Relaxed point defects in CdCa3O4 (P-3m1)

Each is one defect in a periodic cell, named by the atoms that it adds and removes. Nearby atoms may have rearranged, and its site needn't be the most stable one. Unless it was free, the lattice is the bulk crystal's, which may come from another functional.

One O vacancy (Ca81Cd27O107, charge +2), relaxed in r2SCAN+rVV10:
215
Lattice="10.1082 0 0 5.0541 8.754 0 0 0 32.7937" pbc="T T T"
Cd 5.053 2.92 0.013
Cd 3.37 5.834 0.014
Cd 6.733 5.834 0.015
Cd 10.105 5.839 0.011
Cd 8.424 8.75 0.011
Cd 11.786 8.751 0.013
Cd 1.752 2.957 0.051
Cd 8.35 2.957 0.054
Cd 5.05 8.671 0.054
O 1.636 0.999 1.237
O 8.466 0.999 1.241
O 10.107 3.839 1.238
O 5.053 0.989 1.307
O 3.381 3.897 1.34
O 6.724 3.903 1.341
O 5.053 6.791 1.342
O 8.411 6.804 1.307
O 11.805 6.802 1.306
Cd 3.379 1.95 2.694
Cd 10.11 1.948 2.68
Cd 6.734 1.95 2.695
Cd 5.056 4.866 2.708
Cd 8.422 4.872 2.694
Cd 11.799 4.871 2.693
Cd 6.743 7.779 2.694
Cd 10.111 7.785 2.674
Cd 13.477 7.778 2.695
O 0.004 0.005 3.981
O 3.369 0.007 3.974
O 6.747 0.007 3.975
O 1.688 2.922 3.98
O 5.058 2.918 4.009
O 8.428 2.922 3.981
O 6.747 5.843 4.008
O 10.113 5.835 3.974
O 13.478 5.842 4.008
Ca 1.684 0.976 5.365
Ca 5.056 0.975 5.368
Ca 8.427 0.976 5.365
Ca 3.371 3.893 5.371
Ca 6.741 3.893 5.37
Ca 10.109 3.89 5.365
Ca 5.056 6.81 5.37
Ca 8.424 6.81 5.367
Ca 11.795 6.811 5.368
O 3.369 1.944 6.7
O 6.741 1.945 6.7
O 10.11 1.947 6.697
O 5.056 4.865 6.706
O 8.428 4.865 6.7
O 11.791 4.865 6.7
O 6.741 7.786 6.7
O 10.109 7.783 6.697
O 13.478 7.786 6.7
Ca 0.002 0.002 8.126
Ca 3.369 0.002 8.125
Ca 6.74 0.002 8.124
Ca 1.686 2.919 8.125
Ca 5.055 2.919 8.125
Ca 8.425 2.919 8.125
Ca 3.369 5.837 8.125
Ca 6.741 5.838 8.125
Ca 10.109 5.837 8.125
O 1.685 0.974 9.469
O 5.054 0.973 9.469
O 8.423 0.973 9.468
O 3.369 3.892 9.468
O 6.739 3.892 9.467
O 10.108 3.891 9.469
O 5.054 6.809 9.467
O 8.423 6.809 9.469
O 11.793 6.81 9.468
Ca 3.37 1.947 10.878
Ca 6.74 1.947 10.878
Ca 10.108 1.945 10.879
Ca 5.055 4.863 10.879
Ca 8.424 4.864 10.878
Ca 11.793 4.864 10.878
Ca 6.738 7.783 10.878
Ca 10.109 7.781 10.879
Ca 13.479 7.782 10.879
O 0 0.001 12.24
O 3.369 0.001 12.237
O 6.739 0.001 12.238
O 5.054 2.917 12.238
O 8.424 2.918 12.239
O 11.792 2.918 12.239
O 3.369 5.836 12.238
O 6.739 5.837 12.238
O 10.108 5.835 12.238
Ca 1.686 0.973 13.635
Ca 5.054 0.972 13.635
Ca 8.423 0.973 13.636
Ca 3.369 3.891 13.634
Ca 6.739 3.892 13.634
Ca 10.108 3.891 13.636
Ca 5.054 6.808 13.634
Ca 8.424 6.81 13.634
Ca 11.793 6.81 13.633
O 3.37 1.946 15.012
O 6.738 1.947 15.011
O 10.108 1.945 15.012
O 5.054 4.863 15.011
O 8.423 4.864 15.012
O 11.794 4.865 15.011
O 6.739 7.781 15.012
O 10.108 7.781 15.012
O 13.477 7.781 15.012
Ca -0.001 0 16.392
Ca 3.369 0.001 16.392
Ca 6.739 0.001 16.392
Ca 1.684 2.919 16.391
Ca 5.054 2.919 16.393
Ca 8.423 2.918 16.391
Ca 3.37 5.836 16.393
Ca 6.737 5.836 16.392
Ca 10.108 5.835 16.393
O 1.685 0.973 17.786
O 5.054 0.973 17.787
O 8.423 0.973 17.786
O 3.368 3.891 17.787
O 6.74 3.891 17.787
O 10.108 3.89 17.786
O 5.054 6.809 17.788
O 8.422 6.809 17.785
O 11.793 6.81 17.786
Ca 11.791 4.864 19.15
Ca 10.107 7.78 19.149
Ca 3.369 1.945 19.151
Ca 6.738 1.945 19.15
Ca 10.108 1.944 19.15
Ca 5.053 4.862 19.15
Ca 8.425 4.864 19.151
Ca 6.739 7.782 19.151
Ca 13.477 7.782 19.151
O 0 0 20.56
O 3.372 0 20.56
O 6.736 0 20.56
O 1.685 2.919 20.559
O 5.054 2.917 20.561
O 8.423 2.919 20.558
O 3.369 5.836 20.559
O 6.738 5.836 20.559
O 10.109 5.838 20.562
Ca 1.686 0.972 21.906
Ca 5.054 0.973 21.912
Ca 8.421 0.972 21.905
Ca 3.369 3.891 21.908
Ca 6.738 3.891 21.908
Ca 10.107 3.889 21.907
Ca 5.053 6.807 21.907
Ca 8.42 6.808 21.909
Ca 11.795 6.809 21.91
O 3.366 1.947 23.331
O 6.741 1.947 23.332
O 10.107 1.943 23.329
O 5.054 4.863 23.332
O 8.423 4.862 23.33
O 11.791 4.862 23.33
O 6.735 7.783 23.331
O 10.107 7.779 23.33
O 13.481 7.784 23.331
Ca 10.107 0.001 24.664
Ca 5.052 2.917 24.661
Ca 8.425 2.918 24.661
Ca 11.788 2.917 24.66
Ca 6.738 5.835 24.66
Ca 10.106 5.833 24.661
Ca 13.474 5.835 24.659
Ca 8.422 8.752 24.658
Ca 11.79 8.752 24.658
O 1.684 0.972 26.102
O 5.052 0.979 26.091
O 8.42 0.972 26.102
O 3.364 3.888 26.101
O 6.738 3.888 26.101
O 10.106 3.889 26.103
O 5.051 6.808 26.101
O 8.414 6.804 26.091
O 11.797 6.804 26.091
Ca 3.372 1.946 27.419
Ca 6.731 1.946 27.42
Ca 10.105 1.943 27.417
Ca 5.051 4.861 27.432
Ca 8.417 4.865 27.418
Ca 11.794 4.866 27.418
Ca 6.736 7.775 27.418
Ca 10.106 7.779 27.414
Ca 13.474 7.775 27.419
O 5.048 2.905 28.806
O 6.74 5.836 28.805
O 10.102 5.844 28.774
O 13.464 5.838 28.806
O 8.428 8.743 28.773
O 11.776 8.743 28.774
O 10.103 0.041 28.857
O 8.457 2.892 28.857
O 11.751 2.894 28.853
Cd 1.75 0.93 30.073
Cd 8.346 0.929 30.075
Cd 5.048 0.969 30.119
Cd 3.374 3.893 30.118
Cd 6.726 3.894 30.12
Cd 10.105 3.968 30.073
Cd 5.05 6.795 30.121
Cd 8.42 6.806 30.116
Cd 11.787 6.805 30.119
O 10.106 7.78 31.442
O 3.304 1.942 31.456
O 6.794 1.945 31.457
O 8.45 4.81 31.457
O 11.76 4.809 31.456
O 5.048 4.859 31.486
O 6.705 7.827 31.456
O 13.506 7.832 31.456

One O vacancy (Ca81Cd27O107), relaxed in r2SCAN+rVV10:
215
Lattice="10.1082 0 0 5.0541 8.754 0 0 0 32.7937" pbc="T T T"
Cd 5.052 2.915 0
Cd 6.738 5.835 0.002
Cd 10.105 5.837 0.006
Cd 13.474 5.836 0.001
Cd 8.423 8.75 0.007
Cd 11.788 8.75 0.009
O 1.67 0.98 1.313
O 5.053 0.977 1.336
O 8.431 0.977 1.322
O 3.36 3.886 1.327
O 6.75 3.887 1.326
O 10.107 3.873 1.311
O 5.056 6.821 1.326
O 8.422 6.807 1.336
O 11.796 6.805 1.336
Cd 3.371 1.944 2.67
Cd 6.741 1.946 2.672
Cd 10.108 1.946 2.672
Cd 5.057 4.866 2.658
Cd 8.427 4.865 2.67
Cd 11.792 4.866 2.67
Cd 6.742 7.784 2.671
Cd 10.11 7.783 2.67
Cd 13.479 7.785 2.672
O 0.004 0.002 4.029
O 3.371 0.004 4.028
O 6.742 0.003 4.029
O 1.689 2.921 4.026
O 5.058 2.924 4.023
O 8.427 2.922 4.028
O 3.376 5.838 4.023
O 6.74 5.838 4.024
O 10.111 5.836 4.027
Ca 5.056 0.975 5.348
Ca 8.425 0.974 5.349
Ca 3.372 3.893 5.348
Ca 6.74 3.892 5.348
Ca 5.056 6.809 5.348
Ca 8.424 6.809 5.347
Ca 11.796 6.809 5.348
Ca 1.686 0.975 5.35
Ca 10.11 3.891 5.35
O 3.372 1.947 6.731
O 6.74 1.947 6.732
O 10.11 1.947 6.733
O 5.056 4.865 6.732
O 8.425 4.865 6.732
O 11.795 4.865 6.731
O 6.741 7.782 6.731
O 10.109 7.782 6.73
O 13.48 7.782 6.732
Ca 0.002 0.001 8.11
Ca 3.371 0.001 8.109
Ca 6.739 0.001 8.108
Ca 1.686 2.919 8.109
Ca 5.055 2.919 8.109
Ca 8.425 2.92 8.109
Ca 3.371 5.837 8.109
Ca 6.74 5.837 8.109
Ca 10.109 5.837 8.109
O 1.686 0.974 9.49
O 5.055 0.973 9.49
O 8.424 0.973 9.489
O 3.37 3.891 9.49
O 6.74 3.891 9.49
O 10.109 3.891 9.49
O 5.055 6.809 9.49
O 8.424 6.81 9.49
O 11.794 6.81 9.489
Ca 3.37 1.946 10.868
Ca 6.74 1.946 10.868
Ca 10.109 1.946 10.868
Ca 5.055 4.864 10.869
Ca 8.424 4.864 10.868
Ca 11.794 4.864 10.868
Ca 6.739 7.783 10.868
Ca 10.109 7.782 10.868
Ca 13.478 7.782 10.868
O 3.37 0 12.25
O 6.739 0.001 12.25
O 1.685 2.918 12.25
O 5.054 2.918 12.25
O 3.37 5.837 12.25
O 6.739 5.837 12.25
O 0 0 12.25
O 8.424 2.918 12.25
O 10.108 5.837 12.25
Ca 1.685 0.973 13.631
Ca 5.054 0.973 13.631
Ca 8.423 0.973 13.632
Ca 3.37 3.891 13.63
Ca 6.739 3.892 13.63
Ca 10.108 3.891 13.631
Ca 5.054 6.809 13.631
Ca 8.423 6.809 13.631
Ca 11.793 6.809 13.63
O 3.369 1.946 15.014
O 6.738 1.946 15.014
O 10.108 1.945 15.014
O 5.054 4.863 15.014
O 8.423 4.864 15.014
O 11.793 4.864 15.014
O 6.738 7.781 15.014
O 10.108 7.781 15.014
O 13.477 7.781 15.014
Ca -0.001 0 16.395
Ca 3.369 0.001 16.394
Ca 6.739 0.001 16.394
Ca 1.684 2.918 16.395
Ca 5.053 2.918 16.395
Ca 8.423 2.918 16.395
Ca 3.369 5.836 16.395
Ca 6.738 5.836 16.395
Ca 10.108 5.835 16.394
O 1.684 0.973 17.78
O 5.053 0.972 17.78
O 8.422 0.973 17.78
O 3.369 3.891 17.78
O 6.738 3.891 17.78
O 10.107 3.891 17.78
O 5.053 6.808 17.78
O 8.423 6.809 17.779
O 11.792 6.809 17.779
Ca 3.369 1.946 19.159
Ca 6.738 1.945 19.159
Ca 10.107 1.945 19.158
Ca 5.053 4.863 19.16
Ca 8.422 4.864 19.159
Ca 11.793 4.864 19.159
Ca 6.738 7.781 19.159
Ca 10.107 7.781 19.159
Ca 13.476 7.781 19.159
O -0.001 0 20.545
O 3.369 0 20.545
O 6.737 0 20.545
O 5.054 2.918 20.546
O 8.423 2.918 20.545
O 11.792 2.918 20.545
O 6.738 5.836 20.545
O 10.107 5.836 20.545
O 13.477 5.837 20.545
Ca 1.684 0.972 21.922
Ca 5.053 0.973 21.925
Ca 8.422 0.973 21.922
Ca 3.369 3.891 21.924
Ca 6.738 3.891 21.924
Ca 10.107 3.891 21.923
Ca 5.053 6.808 21.924
Ca 8.422 6.809 21.924
Ca 11.792 6.808 21.924
O 3.368 1.945 23.307
O 6.739 1.945 23.307
O 10.108 1.945 23.304
O 5.054 4.864 23.308
O 8.424 4.864 23.307
O 11.791 4.863 23.306
O 6.739 7.782 23.307
O 10.107 7.781 23.306
O 13.477 7.782 23.307
Ca 3.371 -0.001 24.686
Ca 10.107 0.001 24.683
Ca 5.053 2.916 24.685
Ca 8.424 2.918 24.682
Ca 11.791 2.918 24.682
Ca 6.739 5.837 24.685
Ca 10.108 5.838 24.687
Ca 13.475 5.837 24.684
Ca 11.79 8.753 24.685
O 1.683 0.973 26.064
O 5.054 0.972 26.068
O 8.423 0.973 26.064
O 3.366 3.889 26.064
O 6.741 3.889 26.065
O 10.108 3.889 26.064
O 5.053 6.812 26.064
O 8.423 6.809 26.069
O 11.792 6.81 26.067
Ca 3.371 1.945 27.446
Ca 6.738 1.945 27.447
Ca 10.107 1.945 27.444
Ca 5.054 4.864 27.445
Ca 8.423 4.863 27.446
Ca 11.793 4.866 27.446
Ca 6.738 7.782 27.446
Ca 13.476 7.782 27.447
Ca 10.11 7.782 27.459
O 3.358 0.004 28.771
O 6.748 0.005 28.775
O 10.107 0.012 28.785
O 5.053 2.916 28.764
O 8.433 2.911 28.784
O 11.781 2.911 28.778
O 6.738 5.836 28.764
O 10.106 5.824 28.771
O 13.475 5.836 28.764
Cd 1.68 0.97 30.135
Cd 5.051 0.973 30.135
Cd 8.422 0.971 30.142
Cd 3.371 3.891 30.126
Cd 6.732 3.892 30.129
Cd 10.104 3.889 30.133
Cd 5.052 6.801 30.13
Cd 8.419 6.806 30.132
Cd 11.792 6.805 30.134
O 3.34 1.941 31.451
O 6.757 1.942 31.457
O 8.429 4.845 31.453
O 11.776 4.84 31.451
O 5.05 4.86 31.46
O 6.727 7.793 31.454
O 10.105 7.779 31.451
O 13.484 7.797 31.457
Cd 10.104 0.005 32.789
Cd 8.425 2.911 32.789
Cd 11.788 2.914 32.787

One O vacancy (Ca81Cd27O107, charge +1, atomic moments summing to 0.6 μB), relaxed in r2SCAN+rVV10:
215
Lattice="10.1082 0 0 5.0541 8.754 0 0 0 32.7937" pbc="T T T"
Cd 1.715 2.934 0.018
Cd 5.052 2.916 0.004
Cd 8.389 2.933 0.021
Cd 3.368 5.833 0.005
Cd 6.736 5.834 0.007
Cd 10.106 5.836 0.005
Cd 5.051 8.714 0.021
Cd 8.424 8.749 0.005
Cd 11.787 8.749 0.009
O 1.655 0.987 1.275
O 5.053 0.981 1.319
O 8.448 0.986 1.282
O 3.369 3.89 1.331
O 6.738 3.892 1.331
O 10.108 3.856 1.274
O 5.055 6.806 1.331
O 8.418 6.804 1.32
O 11.8 6.802 1.319
Cd 3.375 1.946 2.679
Cd 6.738 1.946 2.681
Cd 10.11 1.946 2.674
Cd 5.057 4.865 2.681
Cd 8.425 4.867 2.679
Cd 11.796 4.867 2.679
Cd 6.743 7.781 2.68
Cd 10.111 7.783 2.67
Cd 13.478 7.78 2.681
O 0.004 0.003 4.002
O 3.371 0.005 3.997
O 6.745 0.004 3.999
O 1.688 2.921 4
O 5.058 2.921 4.013
O 8.428 2.921 4.001
O 3.373 5.839 4.013
O 6.744 5.84 4.013
O 10.112 5.835 3.996
Ca 1.685 0.975 5.354
Ca 5.056 0.975 5.354
Ca 8.426 0.975 5.354
Ca 3.371 3.892 5.355
Ca 6.741 3.892 5.355
Ca 10.11 3.89 5.354
Ca 5.056 6.809 5.355
Ca 8.424 6.809 5.353
Ca 11.796 6.809 5.354
O 3.37 1.945 6.713
O 6.741 1.946 6.713
O 10.11 1.947 6.712
O 5.056 4.865 6.716
O 8.427 4.865 6.713
O 11.793 4.864 6.713
O 6.741 7.784 6.713
O 10.109 7.782 6.711
O 13.479 7.784 6.714
Ca 0.001 0.002 8.116
Ca 3.37 0.001 8.115
Ca 6.74 0.001 8.114
Ca 1.686 2.919 8.115
Ca 5.055 2.919 8.115
Ca 8.425 2.919 8.115
Ca 3.37 5.837 8.114
Ca 6.74 5.837 8.114
Ca 10.109 5.836 8.115
O 1.685 0.974 9.479
O 5.054 0.973 9.478
O 8.424 0.974 9.478
O 3.369 3.891 9.478
O 6.739 3.891 9.478
O 10.108 3.891 9.479
O 5.054 6.809 9.478
O 8.424 6.81 9.478
O 11.793 6.81 9.478
Ca 3.37 1.946 10.873
Ca 6.739 1.946 10.873
Ca 10.108 1.945 10.874
Ca 5.054 4.864 10.873
Ca 8.424 4.864 10.873
Ca 11.793 4.864 10.873
Ca 6.739 7.782 10.873
Ca 10.109 7.782 10.873
Ca 13.478 7.782 10.873
O 0 0 12.245
O 3.369 0 12.244
O 6.739 0.001 12.245
O 1.684 2.918 12.245
O 5.054 2.918 12.244
O 8.423 2.918 12.245
O 3.369 5.836 12.244
O 6.739 5.837 12.244
O 10.108 5.836 12.244
Ca 1.684 0.973 13.633
Ca 5.053 0.973 13.633
Ca 8.423 0.973 13.634
Ca 3.37 3.891 13.632
Ca 6.738 3.891 13.633
Ca 10.108 3.891 13.634
Ca 5.053 6.808 13.633
Ca 8.423 6.81 13.633
Ca 11.792 6.809 13.632
O 3.368 1.946 15.012
O 6.738 1.946 15.012
O 10.108 1.946 15.012
O 5.054 4.864 15.012
O 8.422 4.864 15.012
O 11.793 4.864 15.011
O 6.738 7.781 15.012
O 10.108 7.781 15.012
O 13.477 7.781 15.012
Ca 3.369 0.001 16.392
Ca 6.738 0.001 16.392
Ca 10.107 0 16.392
Ca 5.053 2.918 16.392
Ca 8.423 2.918 16.392
Ca 11.792 2.92 16.393
Ca 3.369 5.835 16.393
Ca 6.738 5.836 16.393
Ca 10.108 5.836 16.392
O 1.684 0.974 17.779
O 5.054 0.973 17.779
O 8.423 0.974 17.779
O 3.369 3.891 17.78
O 6.739 3.89 17.779
O 10.107 3.891 17.78
O 5.053 6.809 17.78
O 8.424 6.808 17.778
O 11.793 6.809 17.779
Ca 3.369 1.944 19.152
Ca 6.738 1.945 19.153
Ca 10.107 1.946 19.152
Ca 5.054 4.862 19.152
Ca 8.422 4.864 19.153
Ca 11.792 4.863 19.153
Ca 6.739 7.782 19.152
Ca 10.108 7.782 19.151
Ca 13.477 7.782 19.153
O 0.001 0 20.547
O 3.37 -0.001 20.549
O 6.738 0 20.548
O 1.684 2.917 20.547
O 5.054 2.918 20.549
O 8.422 2.918 20.549
O 3.37 5.836 20.547
O 6.738 5.837 20.547
O 10.108 5.837 20.548
Ca 1.684 0.972 21.912
Ca 5.054 0.972 21.913
Ca 8.422 0.97 21.911
Ca 3.367 3.89 21.913
Ca 6.737 3.893 21.913
Ca 10.109 3.891 21.912
Ca 5.054 6.809 21.912
Ca 8.421 6.807 21.913
Ca 11.794 6.808 21.912
O 3.369 1.944 23.315
O 6.739 1.945 23.315
O 10.107 1.944 23.312
O 5.052 4.863 23.314
O 8.424 4.863 23.315
O 11.792 4.864 23.313
O 6.739 7.781 23.316
O 10.107 7.78 23.315
O 13.478 7.78 23.314
Ca 5.053 2.919 24.67
Ca 8.424 2.917 24.668
Ca 11.79 2.919 24.666
Ca 6.736 5.833 24.67
Ca 10.108 5.833 24.671
Ca 13.475 5.835 24.669
Ca 8.423 8.752 24.673
Ca 11.793 8.751 24.669
Ca 15.16 8.753 24.668
O 1.68 0.974 26.079
O 5.056 0.976 26.077
O 8.423 0.973 26.08
O 3.364 3.888 26.079
O 6.741 3.886 26.082
O 10.107 3.886 26.08
O 5.051 6.809 26.08
O 8.419 6.802 26.078
O 11.796 6.805 26.075
Ca 3.371 1.946 27.427
Ca 6.737 1.944 27.433
Ca 10.105 1.944 27.431
Ca 5.051 4.86 27.432
Ca 8.422 4.861 27.43
Ca 11.793 4.865 27.427
Ca 6.736 7.777 27.426
Ca 10.109 7.779 27.432
Ca 13.475 7.777 27.428
O 10.104 0.022 28.816
O 5.051 2.91 28.783
O 8.443 2.901 28.818
O 11.769 2.903 28.812
O 6.738 5.833 28.781
O 10.105 5.831 28.773
O 13.47 5.835 28.783
O 11.791 8.75 28.774
O 8.419 8.751 28.77
Cd 1.716 0.948 30.1
Cd 8.387 0.95 30.106
Cd 5.051 0.97 30.123
Cd 3.373 3.891 30.119
Cd 6.729 3.891 30.122
Cd 10.105 3.925 30.101
Cd 5.051 6.797 30.122
Cd 8.42 6.803 30.12
Cd 11.791 6.803 30.123
O 10.106 7.778 31.444
O 3.326 1.941 31.452
O 6.775 1.941 31.455
O 8.439 4.827 31.452
O 11.771 4.825 31.452
O 5.051 4.859 31.472
O 6.717 7.807 31.453
O 13.494 7.812 31.456

One O vacancy (Ca81Cd27O107, charge +2), loosely relaxed in HSE06:
215
Lattice="10.1082 0 0 5.0541 8.754 0 0 0 32.7937" pbc="T T T"
Cd 5.053 2.92 0.014
Cd 3.37 5.834 0.015
Cd 6.734 5.834 0.016
Cd 10.106 5.836 0.01
Cd 8.421 8.753 0.011
Cd 11.79 8.753 0.013
Cd 1.766 2.966 0.065
Cd 8.337 2.966 0.068
Cd 5.052 8.656 0.068
O 1.637 1.001 1.236
O 8.47 1.001 1.24
O 10.108 3.838 1.236
O 5.055 0.99 1.311
O 8.412 6.804 1.311
O 11.807 6.803 1.311
O 3.388 3.902 1.351
O 6.72 3.906 1.352
O 5.056 6.786 1.353
Cd 3.384 1.95 2.711
Cd 6.734 1.95 2.711
Cd 10.112 1.95 2.685
Cd 5.058 4.868 2.729
Cd 8.424 4.876 2.71
Cd 11.802 4.876 2.711
Cd 6.748 7.778 2.71
Cd 10.113 7.786 2.687
Cd 13.478 7.778 2.712
O 0.007 0.007 3.989
O 3.373 0.009 3.986
O 6.75 0.009 3.987
O 1.691 2.924 3.988
O 5.061 2.92 4.023
O 8.431 2.925 3.989
O 6.751 5.846 4.023
O 10.116 5.839 3.986
O 13.481 5.845 4.023
Ca 1.686 0.978 5.384
Ca 5.058 0.977 5.39
Ca 8.43 0.978 5.384
Ca 3.373 3.895 5.393
Ca 6.743 3.895 5.393
Ca 10.112 3.892 5.384
Ca 5.058 6.813 5.393
Ca 8.428 6.813 5.39
Ca 11.797 6.812 5.39
O 3.371 1.946 6.716
O 6.744 1.946 6.716
O 10.112 1.949 6.712
O 5.058 4.868 6.723
O 8.431 4.867 6.716
O 11.794 4.867 6.717
O 6.744 7.788 6.717
O 10.112 7.785 6.714
O 13.48 7.788 6.716
Ca 0.003 0.004 8.145
Ca 3.371 0.004 8.146
Ca 6.743 0.004 8.146
Ca 1.687 2.921 8.146
Ca 5.057 2.922 8.146
Ca 8.427 2.921 8.145
Ca 3.373 5.839 8.147
Ca 6.742 5.839 8.146
Ca 10.111 5.838 8.146
O 1.686 0.975 9.484
O 5.056 0.975 9.483
O 8.427 0.976 9.484
O 3.371 3.892 9.484
O 6.741 3.892 9.484
O 10.11 3.892 9.484
O 5.056 6.812 9.483
O 8.425 6.811 9.484
O 11.795 6.81 9.483
Ca 3.371 1.947 10.896
Ca 6.741 1.947 10.896
Ca 10.11 1.948 10.897
Ca 5.056 4.866 10.895
Ca 8.426 4.866 10.896
Ca 11.794 4.865 10.896
Ca 6.741 7.784 10.896
Ca 10.11 7.784 10.895
Ca 13.479 7.784 10.895
O 0.001 0.001 12.249
O 3.371 0.002 12.25
O 6.74 0.001 12.25
O 1.686 2.92 12.25
O 5.055 2.92 12.248
O 8.424 2.92 12.249
O 3.371 5.837 12.249
O 6.74 5.837 12.249
O 10.109 5.838 12.249
Ca 1.685 0.974 13.643
Ca 5.055 0.975 13.644
Ca 8.425 0.974 13.644
Ca 3.371 3.892 13.644
Ca 6.739 3.892 13.644
Ca 10.109 3.892 13.643
Ca 5.055 6.81 13.644
Ca 8.424 6.81 13.644
Ca 11.794 6.809 13.644
O 3.369 1.946 15.014
O 6.74 1.946 15.015
O 10.108 1.947 15.014
O 5.054 4.865 15.015
O 8.423 4.864 15.014
O 11.793 4.863 15.014
O 6.739 7.782 15.014
O 10.108 7.783 15.014
O 13.478 7.782 15.014
Ca 0 0 16.391
Ca 3.369 0 16.391
Ca 6.738 0 16.391
Ca 1.685 2.918 16.392
Ca 5.053 2.918 16.39
Ca 8.423 2.919 16.392
Ca 6.739 5.837 16.392
Ca 10.108 5.837 16.39
Ca 13.476 5.837 16.391
O 1.684 0.972 17.78
O 5.053 0.973 17.78
O 8.422 0.972 17.78
O 3.369 3.891 17.78
O 6.737 3.891 17.78
O 10.108 3.892 17.78
O 5.053 6.808 17.78
O 8.424 6.809 17.781
O 11.791 6.808 17.781
Ca 3.368 1.945 19.14
Ca 6.737 1.945 19.139
Ca 10.106 1.945 19.138
Ca 5.052 4.863 19.14
Ca 8.421 4.862 19.139
Ca 11.793 4.862 19.14
Ca 6.737 7.78 19.139
Ca 10.107 7.782 19.141
Ca 13.476 7.78 19.139
O 6.739 -0.001 20.547
O 10.106 0 20.545
O 5.052 2.917 20.547
O 8.422 2.917 20.546
O 11.79 2.916 20.546
O 6.737 5.835 20.547
O 10.106 5.835 20.545
O 13.476 5.836 20.548
O 8.42 8.753 20.546
Ca 1.681 0.971 21.891
Ca 5.051 0.97 21.888
Ca 8.422 0.971 21.891
Ca 3.365 3.888 21.889
Ca 6.738 3.888 21.89
Ca 10.106 3.889 21.89
Ca 5.052 6.809 21.89
Ca 8.422 6.807 21.889
Ca 11.788 6.807 21.889
O 3.366 1.944 23.314
O 6.735 1.943 23.314
O 10.105 1.944 23.316
O 5.051 4.861 23.312
O 8.42 4.861 23.314
O 11.79 4.861 23.314
O 6.736 7.779 23.314
O 10.105 7.78 23.314
O 13.474 7.779 23.314
Ca 5.05 2.918 24.641
Ca 8.42 2.915 24.641
Ca 11.789 2.915 24.641
Ca 3.367 5.832 24.641
Ca 6.732 5.832 24.64
Ca 10.104 5.833 24.638
Ca 8.418 8.751 24.639
Ca 11.79 8.752 24.64
Ca 15.158 8.752 24.64
O 1.677 0.97 26.088
O 5.049 0.978 26.072
O 8.421 0.97 26.088
O 3.361 3.885 26.088
O 6.736 3.885 26.088
O 10.103 3.885 26.087
O 5.049 6.809 26.088
O 8.411 6.8 26.071
O 11.795 6.801 26.072
Ca 3.37 1.942 27.397
Ca 6.727 1.942 27.397
Ca 10.103 1.943 27.409
Ca 5.048 4.86 27.414
Ca 8.414 4.865 27.396
Ca 11.791 4.865 27.397
Ca 6.737 7.771 27.396
Ca 10.103 7.778 27.393
Ca 13.469 7.771 27.397
O 5.045 2.901 28.796
O 11.748 2.891 28.849
O 6.738 5.834 28.796
O 10.099 5.846 28.76
O 13.46 5.835 28.796
O 8.429 8.738 28.76
O 11.77 8.739 28.761
O 10.1 0.038 28.851
O 8.453 2.889 28.851
Cd 1.761 0.921 30.051
Cd 8.333 0.92 30.052
Cd 5.046 0.967 30.108
Cd 3.369 3.889 30.109
Cd 6.727 3.889 30.111
Cd 10.102 3.981 30.05
Cd 5.048 6.798 30.111
Cd 8.418 6.804 30.105
Cd 11.785 6.803 30.107
O 10.104 7.779 31.436
O 3.3 1.942 31.453
O 6.799 1.944 31.454
O 8.45 4.805 31.453
O 11.757 4.805 31.453
O 5.048 4.859 31.483
O 6.702 7.831 31.453
O 13.507 7.834 31.454
